Relaxed point defects in NaNbSSe (P63mc)

Each is one defect in a periodic cell, named by the atoms that it adds and removes. Nearby atoms may have rearranged, and its site needn't be the most stable one. Unless it was free, the lattice is the bulk crystal's, which may come from another functional.

One Nb vacancy (Na18Nb17S18Se18, charge +1), relaxed in r2SCAN+rVV10:
71
Lattice="10.4213 0 0 5.2106 9.0251 0 0 0 14.4538" pbc="T T T"
Na 5.199 2.999 0.004
Na 0.009 0.008 0.173
S 6.967 1.988 1.943
S 10.405 2.148 1.896
S 5.209 5.034 1.938
S 8.7 5.024 1.899
S 12.144 5.027 1.92
S 7.048 7.94 1.904
S 10.426 8.006 1.926
S 13.812 7.966 1.901
S 3.43 1.975 1.953
Nb 7.023 5.997 3.449
Nb 13.826 6.027 3.44
Nb 5.199 2.997 3.451
Nb 8.708 3.084 3.453
Nb 12.091 3.07 3.451
Nb 10.418 6.015 3.468
Nb 8.701 8.933 3.458
Nb 12.138 8.953 3.458
Se 3.434 1.987 5.096
Se 6.967 1.993 5.103
Se 10.412 2.043 5.114
Se 5.207 5.032 5.1
Se 12.158 5.031 5.146
Se 6.968 7.995 5.115
Se 10.431 8.011 5.149
Se 13.922 8.037 5.087
Se 8.694 5.021 5.169
Na 0.01 0.01 7.178
Na 5.204 3.003 7.226
Na 8.712 2.993 7.238
Na 12.129 3.001 7.234
Na 6.948 6.049 7.238
Na 13.899 6.066 7.227
Na 8.658 9.002 7.234
Na 12.203 9.001 7.227
Na 10.425 6.016 7.264
S 1.736 1.002 9.149
S 5.213 0.997 9.145
S 3.473 4.014 9.141
S 6.95 4.01 9.142
S 5.213 7.025 9.148
S 8.69 1.001 9.15
S 10.42 4.008 9.156
S 8.686 7.019 9.157
S 12.16 7.022 9.155
Nb 0.008 0.007 10.679
Nb 3.479 0.009 10.682
Nb 6.959 0.008 10.681
Nb 1.745 3.012 10.68
Nb 5.217 3.013 10.675
Nb 8.689 3.012 10.682
Nb 3.485 6.025 10.68
Nb 6.951 6.021 10.68
Nb 10.428 6.022 10.679
Se 1.728 0.998 12.363
Se 5.21 1.004 12.362
Se 8.694 0.997 12.363
Se 3.474 4.012 12.358
Se 6.941 4.01 12.358
Se 10.421 4.016 12.351
Se 5.21 7.032 12.36
Se 8.684 7.018 12.351
Se 12.156 7.018 12.352
Na 8.692 3.005 14.421
Na 12.134 3.008 14.43
Na 6.946 6.03 14.421
Na 10.422 6.022 14.427
Na 13.892 6.043 14.432
Na 8.668 9.003 14.437
Na 12.18 9.008 14.439

One Nb vacancy (Na18Nb17S18Se18, charge -2, atomic moments summing to 0.8 μB), relaxed in r2SCAN+rVV10:
71
Lattice="10.4213 0 0 5.2106 9.0251 0 0 0 14.4538" pbc="T T T"
Na 8.699 3.008 0.024
Na 12.13 3.008 0.035
Na 6.952 6.035 0.025
Na 10.422 6.017 0.018
Na 13.892 6.045 0.035
Na 8.663 9.002 0.038
Na 12.181 9.006 0.037
Na 5.199 2.997 0.052
Na 0.01 0.013 0.294
S 3.441 1.988 1.938
S 6.961 1.992 1.933
S 10.406 2.136 1.895
S 5.209 5.022 1.927
S 8.697 5.026 1.892
S 12.147 5.024 1.908
S 7.04 7.95 1.901
S 10.42 8.008 1.909
S 13.811 7.972 1.901
Nb 5.202 2.999 3.456
Nb 8.692 3.089 3.457
Nb 12.119 3.068 3.458
Nb 7.006 5.98 3.457
Nb 10.41 6.009 3.465
Nb 13.842 5.998 3.451
Nb 8.713 8.959 3.458
Nb 12.121 8.968 3.452
Se 3.45 1.991 5.116
Se 6.96 1.992 5.117
Se 10.412 2.032 5.132
Se 5.209 5.021 5.121
Se 6.957 8.002 5.126
Se 13.923 8.036 5.087
Se 8.695 5.023 5.175
Se 12.155 5.027 5.158
Se 10.428 8.011 5.158
Na 0.013 0.011 7.108
Na 5.204 3 7.178
Na 8.717 2.995 7.182
Na 12.119 3.001 7.177
Na 10.422 6.016 7.218
Na 6.95 6.053 7.182
Na 13.895 6.074 7.168
Na 8.654 8.994 7.176
Na 12.209 8.994 7.167
S 1.737 1.004 9.139
S 5.213 1 9.131
S 8.689 1.003 9.138
S 3.474 4.015 9.132
S 6.949 4.012 9.132
S 10.422 4.012 9.146
S 5.212 7.025 9.137
S 8.685 7.021 9.146
S 12.161 7.021 9.143
Nb 0.008 0.007 10.676
Nb 3.479 0.008 10.678
Nb 6.957 0.009 10.677
Nb 1.746 3.012 10.678
Nb 5.216 3.013 10.673
Nb 8.689 3.011 10.678
Nb 3.485 6.023 10.678
Nb 6.95 6.022 10.678
Nb 10.429 6.022 10.676
Se 1.729 0.998 12.365
Se 5.211 1.003 12.363
Se 8.694 0.997 12.364
Se 3.476 4.01 12.363
Se 6.943 4.009 12.362
Se 10.422 4.013 12.353
Se 5.211 7.031 12.364
Se 8.686 7.018 12.354
Se 12.158 7.019 12.355

One Se vacancy (Na18Nb18S18Se17, charge -2), relaxed in r2SCAN+rVV10:
71
Lattice="10.4213 0 0 5.2106 9.0251 0 0 0 14.4538" pbc="T T T"
Na 10.418 0.018 0.026
Na 5.196 3.02 0.031
Na 8.669 3.018 0.014
Na 12.15 2.998 0.029
Na 6.927 6.032 0.031
Na 10.424 6 0.04
Na 8.689 9.018 0.036
Na 12.161 9.022 0.038
Na 13.875 6.023 0.057
S 3.462 2.009 1.921
S 6.932 2.016 1.912
S 10.388 2.025 1.907
S 5.196 5.025 1.95
S 8.651 5.021 1.917
S 12.158 4.962 1.949
S 6.918 8.037 1.935
S 10.428 8.002 1.928
S 13.934 8.05 1.944
Nb 8.677 3.015 3.421
Nb 6.958 0.013 3.462
Nb 10.483 0.119 3.483
Nb 1.679 2.852 3.478
Nb 5.196 3.007 3.475
Nb 6.934 6.027 3.484
Nb 10.389 5.971 3.463
Nb 13.884 6.019 3.482
Nb 8.683 9.02 3.463
Se 10.437 8.004 5.133
Se 3.454 1.972 5.176
Se 6.989 2.011 5.154
Se 12.122 4.932 5.152
Se 5.201 5.022 5.162
Se 8.692 4.974 5.158
Se 6.957 8.076 5.175
Se 13.933 8.089 5.161
Na 10.435 0.038 7.176
Na 1.72 2.975 7.172
Na 5.219 3.001 7.2
Na 8.723 2.986 7.163
Na 6.956 6.025 7.204
Na 10.423 6.013 7.202
Na 13.875 6.024 7.183
Na 8.718 9.006 7.222
Na 12.158 9.023 7.203
S 1.741 1.003 9.125
S 5.221 1.005 9.137
S 8.693 1.01 9.124
S 3.473 4.011 9.122
S 6.958 4.011 9.129
S 10.426 4.004 9.124
S 5.21 7.026 9.125
S 8.691 7.017 9.137
S 12.161 7.022 9.129
Nb 0.009 0.012 10.67
Nb 3.482 0.002 10.673
Nb 6.959 0.003 10.672
Nb 1.749 3.008 10.67
Nb 5.213 3.021 10.669
Nb 8.692 3.013 10.673
Nb 3.475 6.016 10.665
Nb 6.954 6.025 10.671
Nb 10.429 6.025 10.674
Se 1.739 1.002 12.361
Se 5.211 1.008 12.362
Se 8.682 1.005 12.358
Se 3.467 4.017 12.362
Se 6.94 4.018 12.358
Se 10.422 4.013 12.359
Se 5.199 7.022 12.358
Se 8.682 7.02 12.364
Se 12.16 7.02 12.364

One Se vacancy (Na18Nb18S18Se17, charge -1, atomic moments summing to 0.8 μB), relaxed in r2SCAN+rVV10:
71
Lattice="10.4213 0 0 5.2106 9.0251 0 0 0 14.4538" pbc="T T T"
Na 10.417 0.019 0.024
Na 5.201 3.02 0.03
Na 8.674 3.014 0.016
Na 12.152 3.003 0.024
Na 6.931 6.029 0.033
Na 10.426 6.005 0.034
Na 8.685 9.018 0.033
Na 12.162 9.019 0.034
Na 13.883 6.023 0.052
S 3.468 2.011 1.922
S 6.93 2.008 1.912
S 10.401 2.027 1.911
S 8.664 5.024 1.916
S 12.16 4.979 1.942
S 6.914 8.038 1.938
S 10.424 8.009 1.929
S 13.929 8.044 1.945
S 5.202 5.021 1.951
Nb 8.674 2.996 3.42
Nb 6.957 0.003 3.467
Nb 10.452 0.111 3.479
Nb 1.697 2.894 3.463
Nb 5.202 3.003 3.477
Nb 6.936 6.022 3.481
Nb 10.405 5.984 3.465
Nb 13.888 6.014 3.481
Nb 8.674 9.024 3.465
Se 12.129 4.947 5.149
Se 10.43 8.01 5.134
Se 3.45 1.979 5.172
Se 6.988 2.002 5.157
Se 5.208 5.018 5.161
Se 8.701 4.971 5.151
Se 6.943 8.072 5.163
Se 13.926 8.08 5.158
Na 10.428 0.036 7.177
Na 5.217 3 7.201
Na 8.721 2.984 7.166
Na 12.138 2.98 7.173
Na 6.957 6.023 7.202
Na 10.423 6.015 7.206
Na 13.878 6.024 7.189
Na 8.705 9.012 7.22
Na 12.153 9.022 7.209
S 1.735 1.005 9.131
S 5.214 1.004 9.142
S 8.692 1.008 9.13
S 3.472 4.011 9.13
S 6.953 4.011 9.133
S 10.424 4.003 9.13
S 5.211 7.025 9.13
S 8.688 7.019 9.142
S 12.159 7.02 9.138
Nb 0.007 0.006 10.674
Nb 3.481 0.006 10.676
Nb 6.957 0.006 10.674
Nb 1.745 3.013 10.674
Nb 5.216 3.017 10.674
Nb 8.69 3.015 10.674
Nb 3.481 6.021 10.671
Nb 6.952 6.023 10.673
Nb 10.43 6.02 10.674
Se 1.738 1.001 12.356
Se 5.212 1.003 12.359
Se 8.683 1.003 12.354
Se 3.473 4.014 12.357
Se 6.944 4.014 12.355
Se 10.422 4.01 12.355
Se 5.206 7.019 12.357
Se 8.684 7.017 12.358
Se 12.16 7.017 12.357

One S vacancy (Na18Nb18S17Se18, charge -2, atomic moments summing to 1.6 μB), relaxed in r2SCAN+rVV10:
71
Lattice="10.4213 0 0 5.2106 9.0251 0 0 0 14.4538" pbc="T T T"
Na 5.215 3.005 0.028
Na 3.476 6.022 0.025
Na 6.952 6.011 0.026
Na 10.415 6.021 0.02
Na 8.684 9.021 0.023
Na 12.147 9.02 0.022
Na 10.421 0.061 0.077
Na 8.739 2.974 0.08
Na 12.116 2.986 0.068
S 3.456 2.005 1.892
S 6.966 1.998 1.896
S 5.211 5.012 1.91
S 8.694 4.989 1.907
S 12.148 5.005 1.889
S 6.934 8.031 1.9
S 10.412 8.016 1.924
S 13.895 8.041 1.896
Nb 3.438 0.005 3.447
Nb 6.951 0.002 3.45
Nb 12.16 3.019 3.447
Nb 13.885 6.018 3.45
Nb 5.201 9.008 3.447
Nb 5.206 2.999 3.452
Nb 8.654 3.009 3.463
Nb 6.942 6.012 3.452
Nb 10.416 5.979 3.45
Se 3.469 2.011 5.144
Se 10.421 2.008 5.071
Se 5.208 5.015 5.128
Se 12.163 5.017 5.149
Se 6.938 8.02 5.14
Se 10.411 8.018 5.117
Se 13.892 8.027 5.145
Se 6.941 2.003 5.155
Se 8.675 5.015 5.153
Na 3.474 0.002 7.202
Na 10.421 0.024 7.192
Na 5.208 3.009 7.205
Na 8.699 2.998 7.192
Na 12.142 3 7.193
Na 3.478 6.018 7.208
Na 6.945 6.016 7.209
Na 10.421 6.022 7.207
Na 12.15 9.023 7.206
S 1.739 1.006 9.14
S 5.212 1.008 9.143
S 8.687 1.006 9.14
S 3.476 4.014 9.142
S 6.951 4.011 9.143
S 10.422 4.011 9.14
S 5.215 7.024 9.14
S 8.686 7.02 9.142
S 12.161 7.02 9.145
Nb 0.005 0.01 10.682
Nb 3.476 0.007 10.679
Nb 6.957 0.009 10.681
Nb 1.741 3.013 10.682
Nb 5.218 3.019 10.686
Nb 8.691 3.012 10.685
Nb 3.486 6.024 10.685
Nb 6.952 6.02 10.685
Nb 10.427 6.02 10.682
Se 1.732 1.006 12.375
Se 5.209 1.002 12.364
Se 8.687 1.003 12.376
Se 3.469 4.01 12.372
Se 6.954 4.007 12.376
Se 10.422 4.006 12.375
Se 5.212 7.028 12.374
Se 8.685 7.021 12.365
Se 12.158 7.021 12.365

One S vacancy (Na18Nb18S17Se18, charge -1, atomic moments summing to 0.8 μB), relaxed in r2SCAN+rVV10:
71
Lattice="10.4213 0 0 5.2106 9.0251 0 0 0 14.4538" pbc="T T T"
Na 3.467 0.003 0.024
Na 5.202 2.999 0.033
Na 6.95 6.02 0.024
Na 10.415 6.034 0.012
Na 13.893 6.023 0.019
Na 12.147 9.018 0.018
Na 10.415 0.06 0.075
Na 8.721 2.991 0.051
Na 12.108 3.001 0.061
S 3.426 2.015 1.909
S 6.978 2 1.897
S 5.209 5.014 1.906
S 8.706 4.996 1.901
S 12.141 5.025 1.886
S 6.923 8.04 1.91
S 10.409 8.026 1.919
S 13.894 8.038 1.898
Nb 3.44 0.001 3.447
Nb 5.206 3.001 3.444
Nb 8.736 2.986 3.429
Nb 6.946 6.005 3.447
Nb 10.421 5.995 3.448
Nb 13.885 6.016 3.448
Nb 12.161 9.024 3.445
Nb 12.112 3.064 3.455
Nb 15.602 8.987 3.474
Se 3.463 2.014 5.133
Se 6.973 2.014 5.121
Se 10.437 1.988 5.089
Se 5.215 5.007 5.122
Se 8.685 4.985 5.127
Se 12.166 5.021 5.15
Se 6.951 8.006 5.147
Se 10.413 8.026 5.122
Se 13.887 8.012 5.151
Na 3.475 0.006 7.207
Na 6.939 0.003 7.208
Na 10.423 0.009 7.204
Na 5.211 2.997 7.197
Na 8.705 2.993 7.199
Na 12.148 3.003 7.202
Na 3.481 6.011 7.216
Na 6.951 6.008 7.212
Na 10.419 6.023 7.21
S 1.737 1.005 9.148
S 5.21 1.006 9.149
S 8.685 1.003 9.148
S 3.476 4.01 9.147
S 6.949 4.009 9.145
S 10.422 4.013 9.147
S 5.213 7.021 9.147
S 8.684 7.022 9.148
S 12.16 7.021 9.148
Nb 0.006 0.007 10.686
Nb 3.477 0.008 10.687
Nb 6.954 0.007 10.686
Nb 1.742 3.015 10.686
Nb 5.216 3.016 10.688
Nb 8.691 3.013 10.686
Nb 3.483 6.021 10.687
Nb 6.952 6.02 10.686
Nb 10.427 6.022 10.684
Se 1.73 1.007 12.372
Se 5.208 1.003 12.366
Se 8.687 1.004 12.372
Se 3.469 4.009 12.37
Se 6.949 4.008 12.372
Se 10.419 4.008 12.37
Se 5.212 7.026 12.37
Se 8.682 7.021 12.363
Se 12.157 7.019 12.362

One interstitial Nb atom (Na18Nb19S18Se18, charge +1), loosely relaxed in r2SCAN+rVV10:
73
Lattice="10.4213 0 0 5.2106 9.0251 0 0 0 14.4538" pbc="T T T"
Na 6.947 0.031 -0.001
Na 10.395 6.002 -0.001
Nb 1.74 1.003 0.983
S 6.948 2.004 1.93
S 5.21 5.014 1.929
S 8.688 5.015 1.925
S 3.549 2.048 1.969
S 10.343 2.044 1.971
S 12.161 5.037 1.958
S 6.942 7.933 1.972
S 10.442 8.012 1.959
S 13.869 8.008 1.964
Nb 5.236 3.022 3.47
Nb 8.649 3.024 3.471
Nb 12.154 3.006 3.486
Nb 6.945 5.975 3.47
Nb 10.416 6.01 3.486
Nb 13.887 6.008 3.489
Nb 8.682 9.021 3.486
Nb 12.149 9.017 3.49
Nb 15.622 9.017 3.486
Se 3.48 2.009 5.156
Se 6.952 1.992 5.163
Se 10.422 2.008 5.157
Se 5.204 5.023 5.162
Se 8.691 5.018 5.162
Se 12.154 5.018 5.158
Se 6.95 8.022 5.157
Se 10.423 8.012 5.157
Se 13.889 8.016 5.156
Na 5.201 3.003 7.244
Na 8.7 3.001 7.245
Na 6.95 6.035 7.245
Na 0.017 0.01 7.263
Na 3.457 0.011 7.264
Na 6.947 0.006 7.254
Na 1.738 2.987 7.265
Na 3.48 6.01 7.254
Na 10.414 6.011 7.256
S 5.19 0.995 9.134
S 8.706 0.995 9.134
S 3.456 3.997 9.134
S 6.95 4.013 9.094
S 10.442 4 9.136
S 5.214 7.043 9.134
S 8.684 7.043 9.136
S 12.159 7.019 9.114
S 1.737 1.002 9.21
Nb 5.23 3.021 10.638
Nb 8.679 3.02 10.64
Nb 6.953 6.008 10.641
Nb 10.435 6.026 10.646
Nb 13.895 6.025 10.646
Nb 12.164 9.023 10.646
Nb 0.02 0.012 10.72
Nb 3.467 0.011 10.719
Nb 1.742 2.999 10.718
Se 5.255 1.033 12.313
Se 8.639 1.032 12.314
Se 3.522 4.033 12.313
Se 6.947 4.011 12.327
Se 10.372 4.034 12.313
Se 5.214 6.964 12.315
Se 8.681 6.964 12.314
Se 12.157 7.018 12.36
Se 1.735 1.001 12.56
Na 12.155 3.524 14.223
Na 9.132 8.765 14.223
Na 15.185 8.767 14.226
Na 5.199 3.002 14.407
Na 8.694 3.003 14.407
Na 6.949 6.027 14.408
Na 3.5 6 14.452

One interstitial Nb atom (Na18Nb19S18Se18, charge -1), loosely relaxed in r2SCAN+rVV10:
73
Lattice="10.4213 0 0 5.2106 9.0251 0 0 0 14.4538" pbc="T T T"
Na 3.54 0.045 0
Na 1.805 3.042 0.001
Na 8.634 3.046 0
Na 6.956 5.951 0.001
Na 5.226 3.021 0.074
Na 10.427 6.02 0.072
S 13.617 7.865 1.745
S 10.431 2.292 1.756
S 7.22 7.879 1.754
S 3.489 2.015 1.949
S 12.168 5.007 1.944
S 10.424 8.032 1.942
S 6.963 2.011 1.95
S 5.223 5.031 1.953
S 8.679 5.006 1.958
Nb 5.199 9.001 2.377
Nb 5.223 3.015 3.484
Nb 8.713 3.021 3.481
Nb 12.15 3.024 3.478
Nb 6.983 6.03 3.483
Nb 10.42 6.012 3.481
Nb 13.861 6.007 3.48
Nb 8.705 9.007 3.48
Nb 12.132 9.002 3.48
Nb 15.612 8.997 4.634
Se 8.681 5.005 5.148
Se 3.492 2.017 5.164
Se 6.964 2.011 5.165
Se 5.223 5.03 5.165
Se 12.172 5.002 5.151
Se 10.423 8.036 5.154
Se 10.439 2.323 5.378
Se 13.588 7.847 5.389
Se 7.248 7.872 5.387
Na 5.227 3.021 7.212
Na 10.428 6.022 7.207
Na 3.538 0.049 7.296
Na 6.892 0.044 7.294
Na 1.804 3.039 7.293
Na 8.637 3.04 7.291
Na 3.483 5.948 7.294
Na 6.952 5.956 7.292
Na 0.001 0 7.452
S 1.757 1.015 9.188
S 5.218 1.02 9.181
S 8.676 1.014 9.186
S 3.491 4.01 9.18
S 6.947 4.012 9.181
S 10.428 4.027 9.172
S 5.217 7.007 9.187
S 8.7 7.02 9.173
S 12.155 7.019 9.173
Nb 0.012 0.008 10.714
Nb 3.496 0.001 10.707
Nb 6.949 0 10.706
Nb 5.224 3.018 10.709
Nb 8.698 3.029 10.706
Nb 12.169 3.03 10.706
Nb 6.97 6.021 10.707
Nb 10.432 6.025 10.708
Nb 13.895 6.021 10.706
Se 1.772 1.023 12.367
Se 5.217 1.015 12.381
Se 8.659 1.023 12.366
Se 3.487 4.009 12.38
Se 6.948 4.011 12.38
Se 10.427 4.021 12.387
Se 5.216 6.987 12.368
Se 8.696 7.018 12.389
Se 12.157 7.018 12.388
Na 10.423 0.004 14.132
Na 6.887 0.041 14.451
Na 3.478 5.946 14.452

One interstitial Nb atom (Na18Nb19S18Se18, charge -3), loosely relaxed in r2SCAN+rVV10:
73
Lattice="10.4213 0 0 5.2106 9.0251 0 0 0 14.4538" pbc="T T T"
Na 3.493 5.994 0.047
Na 10.396 5.995 0.044
Na 6.946 0.036 0.053
Nb 1.711 0.978 0.943
S 3.592 1.978 1.905
S 6.944 2.02 1.939
S 10.299 2.036 1.916
S 5.22 5 1.922
S 8.67 5.008 1.931
S 6.999 7.911 1.934
S 12.161 5.013 1.951
S 10.473 7.985 1.96
S 13.871 7.989 1.965
Nb 0.023 0.037 3.423
Nb 1.734 2.929 3.391
Nb 5.203 3.038 3.479
Nb 8.667 3.046 3.492
Nb 3.486 5.96 3.501
Nb 6.937 6.008 3.491
Nb 10.405 5.984 3.504
Nb 8.734 9.016 3.488
Nb 12.152 9.014 3.499
Se 3.469 2.011 5.152
Se 6.946 2.004 5.174
Se 10.434 2.01 5.15
Se 5.224 5.014 5.2
Se 8.67 5.026 5.193
Se 12.156 4.983 5.189
Se 10.442 7.998 5.186
Se 13.902 8.001 5.18
Se 6.944 8.065 5.158
Na 3.463 0.018 7.222
Na 10.43 0.02 7.225
Na 1.737 2.985 7.232
Na 5.198 3.002 7.221
Na 8.702 3.003 7.218
Na 10.438 6.01 7.228
Na 13.884 6.019 7.223
Na 6.948 6.065 7.224
Na 12.164 9.015 7.219
S 5.196 1.001 9.119
S 8.694 1.002 9.117
S 3.455 4.006 9.126
S 6.945 4.023 9.091
S 10.443 4.003 9.127
S 12.158 7.02 9.111
S 5.212 7.05 9.125
S 8.69 7.05 9.125
S 1.733 1.007 9.188
Nb 5.229 3.023 10.639
Nb 8.673 3.031 10.639
Nb 6.955 6.02 10.639
Nb 10.442 6.035 10.649
Nb 12.155 9.005 10.645
Nb 0.024 0.029 10.708
Nb 3.448 0.031 10.708
Nb 1.738 2.98 10.716
Nb 13.882 6.045 10.65
Se 5.245 1.03 12.328
Se 8.629 1.038 12.319
Se 3.513 4.043 12.325
Se 6.942 4.022 12.333
Se 10.376 4.039 12.323
Se 5.213 6.986 12.326
Se 8.679 6.992 12.327
Se 12.153 7.027 12.384
Se 1.727 1.007 12.61
Na 12.148 3.501 14.257
Na 9.135 8.773 14.28
Na 15.153 8.775 14.253
Na 5.2 3 14.437
Na 8.682 3.01 14.44
Na 6.947 6.047 14.441

One interstitial Nb atom (Na18Nb19S18Se18, charge +2, atomic moments summing to 0.8 μB), loosely relaxed in r2SCAN+rVV10:
73
Lattice="10.4213 0 0 5.2106 9.0251 0 0 0 14.4538" pbc="T T T"
Nb 1.747 1.014 0.997
S 6.945 2.004 1.937
S 5.209 5.011 1.933
S 8.683 5.012 1.926
S 6.94 7.906 1.948
S 3.558 2.054 1.99
S 10.322 2.053 1.964
S 12.156 5.033 1.951
S 10.439 8.009 1.95
S 13.861 8.003 1.954
Nb 5.242 3.026 3.473
Nb 8.644 3.028 3.474
Nb 12.156 3.008 3.479
Nb 6.945 5.968 3.471
Nb 10.413 6.009 3.479
Nb 13.885 6.008 3.481
Nb 8.685 9.024 3.471
Nb 12.148 9.014 3.482
Nb 15.623 9.019 3.454
Se 10.425 2.003 5.145
Se 12.152 5.018 5.15
Se 6.949 8.029 5.14
Se 10.42 8.013 5.148
Se 13.896 8.019 5.141
Se 3.48 2.008 5.152
Se 6.955 1.99 5.162
Se 5.205 5.028 5.161
Se 8.69 5.019 5.162
Na 0.021 0.012 7.272
Na 3.456 0.012 7.273
Na 6.949 0.004 7.265
Na 1.738 2.986 7.273
Na 5.201 3.003 7.257
Na 8.705 3 7.258
Na 3.48 6.014 7.266
Na 6.951 6.041 7.258
Na 10.415 6.013 7.27
S 5.191 0.992 9.139
S 8.709 0.994 9.14
S 3.453 3.999 9.14
S 6.952 4.015 9.097
S 10.448 4 9.146
S 5.215 7.045 9.141
S 8.686 7.047 9.146
S 12.158 7.018 9.121
S 1.74 1.004 9.219
Nb 5.229 3.021 10.638
Nb 8.681 3.02 10.642
Nb 6.954 6.01 10.644
Nb 0.019 0.013 10.724
Nb 3.471 0.016 10.726
Nb 1.747 2.999 10.726
Nb 10.437 6.027 10.656
Nb 13.896 6.027 10.652
Nb 12.167 9.022 10.651
Se 5.26 1.037 12.313
Se 8.639 1.035 12.316
Se 3.529 4.035 12.314
Se 6.945 4.008 12.321
Se 10.368 4.032 12.322
Se 5.216 6.963 12.318
Se 8.677 6.962 12.322
Se 12.158 7.019 12.364
Se 1.732 0.996 12.567
Na 12.164 3.527 14.214
Na 9.136 8.773 14.216
Na 15.184 8.768 14.224
Na 6.947 0.031 14.445
Na 5.202 3 14.4
Na 8.667 3.009 14.392
Na 3.5 6.001 14.445
Na 6.942 5.991 14.389
Na 10.393 6.001 14.444

One interstitial Nb atom (Na18Nb19S18Se18, charge -2, atomic moments summing to 2.4 μB), relaxed in r2SCAN+rVV10:
73
Lattice="10.4213 0 0 5.2106 9.0251 0 0 0 14.4538" pbc="T T T"
Na 6.946 0.033 0.049
Na 3.503 5.997 0.049
Na 10.391 5.998 0.046
Nb 1.724 0.987 0.906
S 6.946 2.01 1.936
S 3.568 2.062 1.885
S 10.325 2.054 1.919
S 5.219 5 1.942
S 8.676 4.999 1.947
S 6.946 7.91 1.935
S 12.155 5.036 1.958
S 10.446 7.998 1.962
S 13.863 7.996 1.966
Nb 3.458 0.002 3.445
Nb 1.735 2.983 3.438
Nb 6.937 -0.001 3.507
Nb 5.224 3.006 3.499
Nb 8.658 3.011 3.503
Nb 3.472 5.99 3.505
Nb 6.946 5.982 3.502
Nb 10.401 5.992 3.505
Nb 5.213 9.02 3.459
Se 3.467 1.997 5.143
Se 10.437 1.996 5.149
Se 6.946 1.997 5.196
Se 5.21 5.006 5.19
Se 8.682 5.007 5.195
Se 12.154 4.998 5.18
Se 6.952 8.035 5.151
Se 10.411 8.016 5.178
Se 13.897 8.014 5.18
Na 0.016 0.012 7.224
Na 3.46 0.015 7.225
Na 1.742 2.989 7.228
Na 5.197 3.001 7.222
Na 8.705 2.996 7.225
Na 6.949 6.045 7.224
Na 10.43 6.017 7.225
Na 13.889 6.014 7.223
Na 12.156 9.015 7.222
S 5.196 1.002 9.119
S 8.702 0.999 9.12
S 3.461 4.003 9.125
S 6.952 4.02 9.098
S 10.443 4.005 9.127
S 5.213 7.045 9.122
S 8.69 7.045 9.125
S 12.16 7.021 9.114
S 1.738 1.007 9.194
Nb 5.229 3.023 10.638
Nb 8.686 3.02 10.639
Nb 6.956 6.026 10.641
Nb 10.436 6.03 10.647
Nb 13.895 6.031 10.646
Nb 12.163 9.02 10.644
Nb 0.02 0.017 10.707
Nb 3.465 0.016 10.704
Nb 1.742 2.999 10.708
Se 5.25 1.031 12.318
Se 8.641 1.031 12.318
Se 3.517 4.038 12.318
Se 6.951 4.021 12.327
Se 10.381 4.038 12.319
Se 5.212 6.981 12.322
Se 8.685 6.985 12.323
Se 12.159 7.024 12.369
Se 1.735 1.005 12.593
Na 12.16 3.512 14.256
Na 9.136 8.782 14.27
Na 15.169 8.772 14.263
Na 5.215 3.015 14.433
Na 8.693 3.006 14.442
Na 6.947 6.042 14.445

One interstitial Se atom (Na18Nb18S18Se19, charge +2), loosely relaxed in r2SCAN+rVV10:
73
Lattice="10.4213 0 0 5.2106 9.0251 0 0 0 14.4538" pbc="T T T"
Na 0.034 0.031 0.006
S 3.521 1.935 1.811
S 6.958 1.939 1.81
S 8.733 5.021 1.83
S 12.176 5.022 1.829
S 5.245 5.068 1.779
S 6.979 8.037 1.922
S 10.451 7.951 1.889
S 13.938 8.037 1.932
S 10.45 1.996 2.054
Nb 5.235 3.048 3.256
Nb 1.934 3.066 3.359
Nb 8.53 3.073 3.368
Nb 3.496 5.958 3.372
Nb 6.987 5.969 3.376
Nb 10.455 5.955 3.429
Nb 8.766 8.953 3.42
Nb 12.129 8.951 3.421
Nb 5.249 8.918 3.563
Se 3.769 2.006 5.048
Se 6.712 2.003 5.046
Se 5.249 4.984 5.035
Se 8.702 4.986 5.096
Se 12.221 4.977 5.1
Se 7.048 7.824 5.122
Se 13.874 7.817 5.114
Se 10.457 7.953 5.128
Se 1.161 1.691 5.309
Se 9.313 1.695 5.299
Na 7.001 0.019 7.25
Na 3.493 0.016 7.255
Na 5.242 3.052 7.326
Na 3.519 5.991 7.287
Na 6.964 5.993 7.29
Na 10.454 6.028 7.267
Na 5.238 8.954 7.327
Na 1.837 3.149 7.439
Na 8.644 3.155 7.435
S 1.771 1.015 9.162
S 5.245 1.017 9.153
S 8.714 1.021 9.163
S 3.532 4.035 9.199
S 6.955 4.034 9.201
S 10.449 4.032 9.181
S 5.242 7.02 9.171
S 8.712 7.027 9.153
S 12.195 7.029 9.152
Nb 0.037 0.019 10.692
Nb 3.512 0.015 10.686
Nb 6.985 0.017 10.687
Nb 1.777 3.023 10.705
Nb 5.249 3.016 10.719
Nb 8.717 3.021 10.708
Nb 3.513 6.042 10.706
Nb 6.984 6.041 10.707
Nb 10.459 6.039 10.691
Se 1.765 1.004 12.365
Se 5.24 0.995 12.366
Se 8.717 1.003 12.369
Se 3.495 4.024 12.381
Se 6.984 4.025 12.383
Se 10.451 4.018 12.368
Se 5.241 7.045 12.375
Se 8.719 7.034 12.36
Se 12.184 7.035 12.361
Na 1.736 2.978 14.41
Na 5.238 3.014 14.355
Na 8.739 2.978 14.409
Na 6.993 6.048 14.383
Na 10.451 6.009 14.371
Na 3.494 6.051 14.383
Na 8.718 8.993 14.391
Na 12.193 8.992 14.396
